Relaxed point defects in Ba3Ru2O7 (I4/mmm)

Each is one defect in a periodic cell, named by the atoms that it adds and removes. Nearby atoms may have rearranged, and its site needn't be the most stable one. Unless it was free, the lattice is the bulk crystal's, which may come from another functional.

One O vacancy (Ba27O62Ru18, net moment 38.5 μB), relaxed in r2SCAN:
107
Lattice="12.0958 0 0 -6.0479 -6.0479 10.6128 0 -24.1916 21.2256" pbc="T T T"
O 0 -2.089 2.005
Ru 2.006 -2.009 2.007
O 4.033 -1.982 2.016
Ru 6.048 -2.011 2.012
O 8.063 -1.982 2.016
Ru 10.09 -2.009 2.007
Ba 0 -4.032 3.883
Ba 4.03 -4.032 3.881
Ba 8.065 -4.032 3.881
O 0 -4.032 6.599
O 4.012 -4.032 6.568
O 8.084 -4.032 6.568
Ba 2.022 -6.034 6.725
Ba 6.048 -6.045 6.694
Ba 10.074 -6.034 6.725
Ru 0 -8.054 8.607
O 2.016 -8.057 8.602
Ru 4.028 -8.059 8.587
O 6.048 -8.059 8.576
Ru 8.068 -8.059 8.587
O 10.08 -8.057 8.602
O 0 -6.04 8.606
O 4.033 -6.041 8.591
O 8.063 -6.041 8.591
Ba -2.02 -10.08 10.616
Ba 2.02 -10.08 10.616
Ba 6.048 -10.08 10.604
O -4.034 -8.059 10.613
O 0 -8.054 10.619
O 4.034 -8.059 10.613
Ba 6.048 -6.086 10.566
O 0 -14.119 12.64
O 4.121 -14.116 12.631
O 7.975 -14.116 12.631
O -2.015 -12.129 12.629
Ru 0 -12.101 12.625
O 2.015 -12.129 12.629
Ru 4.042 -12.102 12.619
Ru 8.054 -12.102 12.619
O 6.048 -12.023 12.618
O -3.984 -10.08 12.628
O 0 -10.08 12.626
O 3.984 -10.08 12.628
Ba -2.034 -14.124 14.49
Ba 2.034 -14.124 14.49
O 0 -16.128 14.638
O 4.18 -16.128 14.595
O 7.916 -16.128 14.595
Ba 6.048 -14.049 14.551
O -4.035 -12.101 14.612
O 0 -12.106 14.614
O 4.035 -12.101 14.612
O 6.048 -18.156 17.227
O 2.029 -18.141 17.202
O 10.067 -18.141 17.202
O -2.029 -14.115 17.202
O 2.029 -14.115 17.202
O 6.048 -14.1 17.227
Ba 0 -16.128 17.331
Ba 4.044 -16.128 17.346
Ba 8.052 -16.128 17.346
O 2.015 -20.167 19.204
O 6.048 -20.168 19.219
O 10.081 -20.167 19.204
O 4.032 -18.151 19.215
Ru 6.048 -18.154 19.22
O 8.063 -18.151 19.215
Ru -2.02 -18.148 19.2
O 0 -18.148 19.188
Ru 2.02 -18.148 19.2
O -2.021 -16.128 19.206
O 2.021 -16.128 19.206
O 6.048 -16.128 19.211
Ba 4.018 -24.168 21.241
Ba 8.078 -24.168 21.241
O 6.048 -22.176 21.242
Ba -4.018 -20.183 21.241
Ba 4.018 -20.183 21.241
Ba 0 -20.121 21.179
O 6.048 -18.154 21.231
O -2.014 -18.149 21.226
O 2.014 -18.149 21.226
O -1.92 -22.176 21.27
O 1.92 -22.176 21.27
O -1.927 -24.187 23.244
O 1.927 -24.187 23.244
Ru -1.879 -22.176 23.242
Ru 1.879 -22.176 23.242
O 6.048 -24.185 23.253
O -4.101 -22.176 23.263
O 4.101 -22.176 23.263
Ru 6.048 -22.176 23.253
Ba -4.014 -24.179 25.103
Ba 4.014 -24.179 25.103
O -2.013 -26.202 25.225
O 2.013 -26.202 25.225
O 6.048 -26.197 25.227
Ba 0 -24.254 25.164
Ba 6.048 -26.21 27.919
Ba -2.022 -26.222 27.951
Ba 2.022 -26.222 27.951
Ru -4.044 -28.224 29.806
Ru 0 -28.224 29.827
Ru 4.044 -28.224 29.806
O 6.048 -28.224 29.768
O -2.018 -28.224 29.853
O 2.018 -28.224 29.853
